Relaxed surfaces of YSc2N3 (P-3m1)

Miller indices refer to the conventional cell with roughly a = 3.3 Å, c = 8.0 Å. A slab's termination, or an adsorbate's site, needn't be the most stable one. Unless it was free, the lattice is the bulk crystal's, which may come from another functional.

A (10-11) slab (30 N, 20 Sc and 10 Y atoms), relaxed in r2SCAN:
60
Lattice="6.5563 0 0 1.6391 8.5157 0 0 0 28.6827" pbc="T T F"
Y 1.642 7.921 7.422
N 3.146 6.559 8.102
N 6.687 6.561 8.098
Sc 4.921 5.306 8.597
Sc 1.634 5.145 8.708
N 3.284 3.67 9.14
N 6.542 3.694 9.174
N 6.561 0.607 9.392
Sc 1.666 2.252 9.592
Sc 4.892 2.299 9.573
N 3.273 0.792 10.038
Y 3.305 7.607 10.16
Y 6.526 7.62 10.157
N 4.911 5.9 10.676
N 1.645 5.856 10.768
Sc 3.28 4.383 11.237
Sc 6.552 4.353 11.226
N 1.614 2.798 11.693
N 4.94 2.812 11.697
Sc 3.28 1.284 12.121
Sc 6.556 1.312 12.272
N 3.256 8.302 12.58
N 6.579 8.303 12.562
Y 1.637 6.633 12.955
Y 4.919 6.639 12.967
N 3.288 4.933 13.401
N 6.547 4.943 13.45
Sc 1.64 3.439 13.88
Sc 4.915 3.442 13.875
N 6.558 1.879 14.309
N 3.277 1.904 14.374
Sc 1.638 0.344 14.803
Sc 4.919 0.341 14.808
N 4.926 7.356 15.232
N 1.629 7.366 15.282
Y 3.28 5.667 15.728
Y 6.555 5.66 15.715
N 1.661 3.997 16.103
N 4.895 3.996 16.12
Sc 3.279 2.471 16.411
Sc 6.555 2.499 16.562
N 1.664 0.985 16.99
N 4.895 0.972 16.986
Sc 1.637 7.916 17.446
Sc 4.921 7.946 17.457
N 3.272 6.443 17.914
N 6.562 6.399 18.006
Y 1.612 4.692 18.523
Y 4.947 4.679 18.526
N 6.561 2.992 18.645
Sc 1.612 1.531 19.09
Sc 4.942 1.485 19.11
N 3.274 3.176 19.291
N 3.292 0.09 19.509
N 6.55 0.113 19.543
Sc 3.283 7.154 19.975
Sc 6.552 6.993 20.086
N 1.771 5.74 20.58
N 4.786 5.738 20.585
Y 3.275 4.379 21.26
